Relaxed structures: amorphous Ni50B29W21

A learned potential made each cell by melting and quenching, and DFT then relaxed it at 0 K.

A cell of the glass, with its volume free (B28Ni49W21), relaxed in r2SCAN:
98
Lattice="10.0677 0 0 0 10.0677 0 0 0 10.0677" pbc="T T T"
Ni 4.985 2.185 0.019
W 2.621 0.093 0.073
Ni 8.584 8.295 0.118
Ni 6.166 4.487 0.384
W 6.213 7.135 0.503
Ni 3.055 3.777 0.638
Ni 6.531 9.614 0.622
Ni 1.184 2.303 0.707
Ni 0.993 8.334 0.678
B 6.598 2.727 1.069
Ni 9.704 6.135 1.062
W 8.672 3.67 1.242
B 9.252 1.503 1.328
B 7.67 5.67 1.265
W 3.663 7.969 1.384
Ni 4.541 5.431 1.733
B 2.752 1.642 1.821
Ni 4.68 0.49 1.911
W 2.004 5.727 2.007
B 9.708 8.506 2.028
Ni 8.37 9.957 2.008
Ni 0.793 0.307 2.137
B 5.688 8.511 2.283
W 4.754 3.032 2.372
B 2.745 9.941 2.38
W 7.878 7.335 2.717
Ni 1.994 3.263 2.837
Ni 6.86 4.671 2.888
B 0.053 7.029 2.899
W 7.235 1.966 2.956
Ni 1.637 8.261 2.989
Ni 9.729 2.156 3.188
W 9.716 4.844 3.409
Ni 5.411 6.808 3.43
B 3.188 6.93 3.578
B 5.297 1.083 3.821
Ni 3.298 1.407 3.801
Ni 3.895 4.854 3.831
Ni 9.511 9.183 3.941
W 4.023 9.01 4.024
W 6.733 9.447 4.008
B 1.903 4.768 4.137
B 1.263 6.488 4.071
B 7.849 5.66 4.434
Ni 1.306 0.422 4.613
Ni 5.249 2.82 4.799
Ni 8.112 3.526 4.878
Ni 9.439 6.985 4.972
B 6.668 1.365 5.061
W 0.89 2.917 5.159
Ni 7.018 7.324 5.283
W 5.928 5.031 5.444
Ni 1.953 7.88 5.356
W 8.9 1.063 5.474
B 8.456 8.69 5.548
Ni 4.219 6.836 5.556
B 2.959 0.175 5.674
Ni 0.902 5.339 5.752
Ni 5.016 0.485 5.93
Ni 3.186 4.471 5.95
B 5.328 8.495 5.902
Ni 3.196 2.15 6.108
Ni 0.149 9.014 6.285
Ni 8.159 5.443 6.538
Ni 6.798 2.333 6.719
B 4.842 3.379 6.667
Ni 7.002 9.357 6.684
Ni 3.439 8.839 7.036
W 1.348 0.851 7.242
B 4.54 5.391 7.187
W 9.157 3.249 7.312
W 2.518 6.441 7.332
Ni 1.524 3.612 7.522
W 6.146 6.973 7.61
Ni 8.614 7.826 7.692
Ni 0.157 5.886 7.822
Ni 6.193 4.416 7.924
W 8.699 0.708 8.049
Ni 3.825 1.08 8.174
B 5.477 2.47 8.173
Ni 3.783 3.593 8.342
Ni 1.126 8.547 8.36
Ni 6.185 0.601 8.472
B 0.584 2.141 8.794
B 7.03 8.751 8.839
B 2.348 2.251 8.997
Ni 4.754 8.659 9.046
B 2.212 4.687 9.103
W 8.05 5.647 9.105
Ni 7.347 2.742 9.169
B 2.877 7.946 9.171
B 9.864 7.189 9.257
W 4.167 5.985 9.378
Ni 0.253 4.176 9.506
B 9.242 2.258 9.743
Ni 1.59 6.418 9.701
Ni 0.016 0.326 9.936
B 4.823 0.279 9.943

A cell of the glass, with its volume free (B30Ni51W21), relaxed in r2SCAN:
102
Lattice="10.143 0 0 0 10.143 0 0 0 10.143" pbc="T T T"
W 2.062 7.302 0.054
Ni 0.055 3.332 0.158
B 4.322 1.307 0.429
W 2.746 3.153 0.361
Ni 9.835 8.073 0.423
B 9.485 0.027 0.481
W 3.3 9.474 0.533
W 7.755 6.81 0.581
B 6.297 3.753 0.711
Ni 0.244 5.647 1.005
B 1.107 9.24 1.138
Ni 5.17 7.606 1.166
Ni 6.271 1.507 1.274
Ni 8.234 4.294 1.32
Ni 7.686 9.423 1.273
W 1.174 1.33 1.413
Ni 8.758 1.637 1.549
Ni 4.752 3.261 2.05
W 3.329 5.654 2.043
B 3.4 7.861 2.231
B 8.943 7.936 2.238
Ni 3.579 1.281 2.301
W 6.094 5.443 2.258
B 6.813 3.175 2.406
Ni 0.874 7.516 2.478
W 5.273 9.653 2.596
W 0.042 3.565 2.799
Ni 7.018 7.752 2.844
Ni 2.3 9.441 2.828
Ni 9.914 9.673 2.764
Ni 8.909 6 2.944
Ni 2.479 3.417 2.971
B 5.027 7.395 3.145
B 9.764 1.422 3.319
B 5.973 1.725 3.392
B 7.837 4.353 3.411
Ni 7.596 10.068 3.628
B 4.251 4.23 3.733
B 2.581 7.007 3.706
Ni 7.994 2.323 3.847
Ni 0.978 5.69 3.999
W 1.714 1.265 4.188
Ni 6.066 3.709 4.329
B 2.864 5.167 4.264
Ni 4.074 2.247 4.434
Ni 3.849 8.508 4.427
Ni 4.8 6.018 4.463
W 8.903 8.02 4.568
B 9.973 2.398 4.837
Ni 7.29 5.891 4.776
Ni 5.61 0.358 5.005
Ni 9.114 4.24 5.021
Ni 6.147 8.064 5.01
W 1.332 8.469 4.979
Ni 9.745 0.335 5.171
Ni 1.537 3.652 5.306
B 6.526 2.06 5.445
Ni 2.775 6.583 5.776
Ni 3.946 4.304 5.903
Ni 3.209 0.234 6.005
B 2.864 2.257 6.126
B 4.741 9.034 6.091
Ni 7.692 9.732 6.095
Ni 8.427 2.048 6.192
W 0.018 6.069 6.242
B 7.872 5.226 6.581
Ni 4.82 2.046 6.702
Ni 6.541 3.66 6.759
Ni 5.542 6.151 6.824
Ni 7.859 7.181 6.781
B 2.029 5.224 6.925
Ni 9.814 8.723 6.893
B 1.567 9.623 6.891
Ni 0.913 1.795 7.022
B 0.864 4.011 7.138
B 9.169 0.487 7.196
B 5.028 0.22 7.449
Ni 6.093 8.631 7.431
Ni 1.441 7.419 7.7
Ni 2.829 3.465 7.822
W 9.014 3.793 7.849
B 4.852 4.509 7.822
Ni 7.005 1.164 7.937
W 3.564 8.531 7.958
Ni 3.356 5.878 8.226
W 3.12 1.034 8.574
Ni 9.355 6.642 8.601
B 7.055 7.37 8.666
W 6.949 5.136 8.839
W 8.303 9.155 8.805
Ni 9.392 1.43 8.943
Ni 1.094 5.022 8.893
W 0.978 9.713 9.003
W 5.258 2.634 9.083
Ni 5.185 7.115 9.135
B 1.189 2.045 9.191
W 5.673 9.761 9.647
Ni 7.673 2.788 9.74
B 9.111 5.009 9.749
B 7.699 0.81 10.054
Ni 4.738 4.917 10.112
B 2.68 5.243 10.096

A cell of the glass, with its volume free (B28Ni49W21), relaxed in r2SCAN:
98
Lattice="10.0411 0 0 0 10.0411 0 0 0 10.0411" pbc="T T T"
B 1.857 2.159 0.117
Ni 4.567 4.6 0.205
Ni 8.359 1.94 0.315
B 8.966 5.867 0.295
B 6.466 7.834 0.278
Ni 9.183 7.936 0.349
Ni 6.395 3.228 0.383
B 2.755 3.666 0.398
Ni 7.396 9.634 0.489
W 4.349 1.759 0.611
W 0.287 0.462 0.917
Ni 4.95 9.041 0.855
Ni 2.672 9.854 0.936
W 0.383 3.587 1.107
B 6.558 1.271 1.299
Ni 8.097 4.446 1.438
Ni 4.981 6.701 1.373
Ni 2.507 5.288 1.463
B 6.166 5.01 1.654
B 3.423 7.877 1.819
W 1.155 8.101 1.965
Ni 9.931 5.939 2.099
W 7.571 7.01 2.078
B 3.743 0.681 2.411
W 2.403 2.463 2.363
B 8.321 2.667 2.387
Ni 8.046 0.634 2.576
Ni 5.669 0.238 2.802
Ni 6.279 2.541 2.854
W 4.444 4.303 2.954
B 9.864 9.748 2.992
Ni 9.978 1.834 3.122
B 5.84 6.064 3.077
Ni 1.725 0.308 3.3
Ni 3.155 6.601 3.365
Ni 3.551 9.072 3.363
Ni 9.35 4.085 3.468
Ni 5.552 7.939 3.559
Ni 1.69 4.616 3.661
Ni 7.074 4.661 3.712
B 0.829 6.535 3.693
Ni 9.225 8.057 3.753
B 8.953 5.954 3.942
Ni 4.115 1.561 4.226
B 3.231 3.343 4.519
Ni 1.407 8.273 4.555
W 7.235 9.53 4.662
Ni 1.573 2.21 4.78
Ni 7.447 6.928 4.759
B 4.893 9.526 4.778
W 7.86 2.211 4.891
Ni 9.96 0.159 5.031
B 9.932 3.135 4.99
Ni 5.335 5.967 4.973
B 1.851 6.287 5.101
Ni 3.521 7.736 5.416
Ni 3.319 5.064 5.516
W 5.557 3.452 5.591
Ni 10.019 6.638 5.668
W 2.686 0.066 5.756
Ni 8.729 4.625 5.782
Ni 1.174 4.327 6.054
Ni 5.438 0.831 6.183
B 8.495 0.511 6.398
Ni 8.583 8.412 6.443
W 5.815 8.075 6.452
W 3.129 2.442 6.649
B 4.097 6.517 6.769
B 7.638 3.399 6.879
B 5.434 5.405 6.867
Ni 0.874 8.81 6.933
W 9.821 2.231 6.986
Ni 7.323 6.124 7.053
B 7.144 9.699 7.141
W 1.978 6.465 7.5
B 4.055 0.511 7.63
Ni 7.305 1.638 7.739
Ni 3.35 8.588 7.72
Ni 3.856 4.595 7.867
Ni 6.298 4.223 8.135
W 9.451 6.6 8.146
Ni 5.052 2.218 8.276
W 1.897 0.773 8.49
W 1.37 3.876 8.516
Ni 7.404 8.082 8.566
Ni 5.649 9.816 8.612
W 9.218 10.007 8.56
W 5.064 6.815 8.732
W 8.712 4.098 8.818
B 3.249 2.789 8.959
B 0.081 2.112 9.294
Ni 1.173 8.506 9.28
B 3.766 9.598 9.352
B 2.89 5.533 9.45
B 6.508 1.345 9.585
Ni 6.941 5.811 9.913
Ni 0.917 6.106 9.975
Ni 3.094 7.457 10.015

A cell of the glass, with its volume free (B30Ni51W21), relaxed in r2SCAN:
102
Lattice="10.1698 0 0 0 10.1698 0 0 0 10.1698" pbc="T T T"
Ni 7.121 8.92 0.151
W 6.121 6.404 0.472
Ni 7.997 4.494 0.65
Ni 1.619 7.396 0.568
B 2.926 2.961 0.686
Ni 0.917 3.023 0.984
Ni 2.419 9.592 0.978
B 8.33 0.173 1.06
Ni 4.207 1.185 1.134
W 9.542 8.423 1.073
W 4.739 8.59 1.194
W 4.858 4.171 1.296
B 2.254 1.431 1.405
Ni 8.664 2.223 1.407
Ni 6.449 0.648 1.722
Ni 2.458 5.049 1.655
W 0.314 0.521 1.823
B 4.092 6.312 1.855
B 0.614 4.644 1.996
Ni 8.147 6.51 2.143
B 6.79 4.914 2.186
Ni 0.556 6.593 2.529
Ni 2.829 7.812 2.545
Ni 6.767 2.938 2.551
Ni 3.116 2.716 2.658
Ni 9.11 4.213 2.741
B 5.004 1.805 2.838
W 6.887 8.587 2.811
B 1.045 8.741 2.829
B 4.999 10.063 2.912
Ni 5.64 6.419 3.083
W 2.817 0.175 3.319
W 8.436 0.577 3.479
Ni 0.384 2.312 3.622
Ni 9.342 8.109 3.743
B 9.176 6.056 3.776
B 2.984 4.183 3.899
Ni 1.114 4.73 3.942
Ni 3.337 6.04 3.903
Ni 7.302 5.044 4.083
W 5.081 3.494 4.353
W 6.043 0.801 4.621
W 4.623 8.505 4.604
Ni 0.463 9.994 4.562
B 9.471 4.527 4.708
W 7.962 2.81 4.811
Ni 2.006 8.047 4.779
B 7.701 9.077 4.822
Ni 2.736 2.535 4.985
B 1.186 1.512 5.292
B 9.623 1.536 5.427
Ni 10.166 6.466 5.417
W 7.153 7.054 5.365
Ni 5.048 5.698 5.542
B 3.446 6.912 5.806
B 8.978 8.201 5.827
Ni 2.581 0.21 5.851
B 4.438 2.008 5.985
Ni 0.394 3.359 6.032
B 6.562 4.366 6.027
B 6.177 2.589 6.166
W 2.641 4.734 6.189
B 4.584 10.12 6.195
Ni 8.609 10.158 6.203
Ni 8.453 4.905 6.327
B 1.807 6.761 6.452
Ni 6.374 9.184 6.636
B 5.282 7.44 6.673
W 0.694 8.648 6.878
Ni 3.494 8.586 7.155
Ni 4.905 3.844 7.261
W 0.489 1.048 7.423
Ni 2.798 2.318 7.351
W 8.199 2.376 7.412
Ni 0.56 5.324 7.485
Ni 8.857 7.026 7.467
W 5.51 1.217 7.789
Ni 4.017 6.154 7.767
B 2.381 0.05 7.865
B 7.46 0.223 7.857
W 6.534 5.965 7.884
Ni 1.878 7.03 8.469
Ni 0.342 3.22 8.647
Ni 8.604 4.667 8.587
Ni 8.936 9.311 8.592
Ni 5.251 8.125 8.818
Ni 6.541 3.486 9.15
W 2.538 4.317 9.055
B 10.156 7.642 9.055
B 4.955 4.84 9.234
Ni 3.798 10.092 9.245
Ni 1.114 9.35 9.266
Ni 4.333 2.682 9.419
Ni 2.037 1.516 9.527
B 3.14 8.241 9.532
Ni 7.345 1.132 9.649
B 8.578 2.927 9.648
Ni 9.694 1.203 9.693
Ni 8.311 6.808 9.715
B 5.606 0.2 9.992
W 0.244 5.493 10.107
Ni 3.675 6.36 10.082

A cell of the glass, with its volume free (B28Ni49W21), relaxed in r2SCAN:
98
Lattice="10.0588 0 0 0 10.0588 0 0 0 10.0588" pbc="T T T"
Ni 0.408 7.553 0.031
Ni 6.94 5.747 0.069
Ni 8.539 3.527 0.213
Ni 3.69 3.947 0.17
Ni 2.48 6.189 0.227
Ni 0.974 2.97 0.377
Ni 0.364 5.251 0.393
Ni 4.757 6.82 0.464
B 4.414 8.798 0.648
Ni 5.015 1.876 0.831
B 5.277 4.913 0.817
Ni 2.225 8.593 1.078
B 5.727 9.941 1.07
Ni 6.752 8.017 1.234
Ni 1.215 0.801 1.425
B 1.967 4.4 1.53
B 7.525 9.805 1.505
W 8.741 6.424 1.778
W 9.716 9 1.829
Ni 8.766 1.431 1.885
W 6.656 3.542 1.98
Ni 3.676 5.248 2.129
W 3.691 0.299 2.228
B 1.929 2.526 2.186
W 9.854 3.911 2.433
Ni 6.043 6.017 2.452
W 1.315 6.613 2.636
Ni 6.313 1.009 2.684
Ni 4.005 2.81 2.719
W 3.954 7.716 2.716
B 7.846 4.938 3.175
Ni 7.661 8.977 3.375
Ni 1.671 9.112 3.355
B 6.007 7.81 3.547
Ni 0.495 1.606 3.558
B 9.349 7.678 3.695
B 2.591 1.68 3.811
B 8.768 0.527 3.898
B 5.765 2.695 3.862
W 8.111 2.701 4.021
W 2.07 4.016 3.955
B 3.21 5.992 4.009
Ni 4.687 4.628 4.155
Ni 7.521 6.765 4.204
Ni 5.041 9.351 4.288
W 9.562 5.459 4.548
B 0.106 3.19 4.899
Ni 6.826 4.576 4.89
B 1.686 6.009 4.939
B 9.072 9.11 4.883
Ni 2.989 0.113 5.045
Ni 6.487 1.07 5.125
Ni 2.939 7.642 5.102
Ni 5.196 6.822 5.199
Ni 0.573 7.739 5.212
W 4.173 2.491 5.4
Ni 1.583 1.989 5.623
W 6.938 8.616 5.87
B 4.816 0.386 6.02
W 9.137 1.08 6.036
B 5.239 4.975 6.119
Ni 3.242 5.251 6.148
B 7.283 2.421 6.296
Ni 8.749 3.819 6.283
Ni 0.969 4.524 6.354
B 1.049 0.361 6.762
W 7.35 6.23 6.811
B 2.466 3.257 6.869
B 9.696 6.19 6.889
Ni 4.56 8.69 6.931
Ni 2.002 8.723 7.005
B 3.173 7.095 7.123
Ni 6.481 3.943 7.198
W 9.387 8.591 7.198
Ni 5.699 1.648 7.41
W 3.12 0.934 7.518
Ni 4.166 3.545 7.738
Ni 7.323 0.069 7.776
W 0.667 2.324 8.032
Ni 1.266 6.652 7.978
Ni 8.169 2.435 8.124
W 4.811 5.961 8.132
Ni 9.67 4.612 8.328
B 9.062 0.598 8.531
Ni 2.071 4.391 8.549
B 7.712 4.606 8.672
W 6.377 7.944 8.688
Ni 8.717 6.699 8.865
B 4.641 2.171 9.013
Ni 3.375 8.09 8.952
Ni 5.014 0.042 9.145
W 0.992 9.808 9.122
Ni 6.084 3.557 9.481
Ni 8.479 9.028 9.735
Ni 2.846 1.701 9.856
B 3.127 9.861 9.896
W 7.215 1.262 10.033
B 9.612 1.538 9.999

A cell of the glass, with its volume free (B30Ni51W21), relaxed in r2SCAN:
102
Lattice="10.1614 0 0 0 10.1614 0 0 0 10.1614" pbc="T T T"
B 9.893 6.721 0.024
Ni 1.104 5.056 0.084
B 5.567 5.581 0.082
W 8.95 0.939 0.276
W 3.939 9.395 0.264
Ni 3.955 1.989 0.456
Ni 3.566 4.807 0.607
W 2.367 7.172 0.618
Ni 6.432 1.537 0.697
B 9.549 5.368 1.099
W 7.719 6.702 1.115
W 10.088 3.103 1.17
Ni 4.956 7.175 1.162
W 7.721 3.922 1.445
B 2.826 0.661 1.542
B 6.667 9.858 1.493
Ni 1.411 9.453 1.59
Ni 8.706 9.165 1.839
Ni 0.169 7.195 1.939
B 5.665 2.876 2.036
Ni 5.58 5.041 1.994
Ni 2.105 2.422 2.052
B 5.305 8.762 2.232
Ni 1.794 5.173 2.367
B 3.757 5.918 2.414
W 4.827 0.757 2.622
Ni 0.057 1.018 2.726
W 7.688 1.438 2.88
W 3.171 8.128 2.965
Ni 9.395 5.277 3.079
B 7.338 5.602 3.087
B 0.826 3.61 3.181
W 3.858 3.617 3.226
Ni 6.818 9.218 3.429
Ni 8.346 7.443 3.537
B 1.383 6.735 3.623
B 8.928 9.657 3.738
W 2.407 0.473 3.846
W 5.553 6.889 3.76
Ni 0.56 8.668 3.782
Ni 6.407 3.959 3.865
W 9.086 3.132 4.206
Ni 3.164 5.94 4.349
B 6.057 0.684 4.489
B 9.995 6.739 4.544
Ni 4.781 9.225 4.629
Ni 1.527 2.572 4.672
Ni 1.005 5.031 4.687
Ni 10.123 0.517 5.076
Ni 7.757 5.692 5.133
W 4.181 1.922 5.207
B 7.11 8.027 5.18
Ni 7.824 0.049 5.35
Ni 6.914 2.232 5.31
B 2.861 4.094 5.277
B 3.779 7.482 5.486
B 1.428 9.465 5.482
Ni 1.663 7.481 5.642
Ni 4.863 4.726 5.665
Ni 9.155 8.124 5.742
B 6.768 4.115 5.876
B 10.007 2.167 6.042
Ni 5.558 7.516 6.341
Ni 3.24 9.562 6.284
Ni 5.727 0.484 6.508
Ni 0.836 3.718 6.632
W 9.724 5.826 6.705
B 7.587 7.072 6.73
Ni 8.567 3.356 6.766
Ni 2.383 5.504 6.828
Ni 3.27 3.263 7.046
W 1.665 1.251 7.059
B 7.345 1.553 7.067
Ni 7.431 8.977 7.33
Ni 5.824 2.946 7.429
Ni 7.255 5.225 7.508
W 0.646 9.063 7.509
Ni 9.168 0.934 7.595
W 3.336 7.56 7.882
Ni 4.003 1.257 8.205
Ni 5.06 9.286 8.246
B 1.094 4.67 8.302
Ni 4.535 4.959 8.259
B 2.842 9.777 8.296
Ni 0.943 6.766 8.535
Ni 8.7 7.359 8.569
Ni 6.829 0.683 8.697
Ni 0.111 2.832 8.711
B 4.277 3.047 8.839
W 6.084 7.119 8.759
B 8.697 9.468 8.765
B 2.668 5.568 8.946
W 7.819 2.879 9.101
Ni 9.117 5.007 9.213
Ni 2.36 3.254 9.282
B 1.931 8.789 9.383
B 7.065 5.085 9.531
B 4.146 6.455 9.592
W 1.531 0.89 9.749
Ni 10.134 8.71 10.014
Ni 7.173 8.906 9.999
Ni 5.644 3.634 10.069
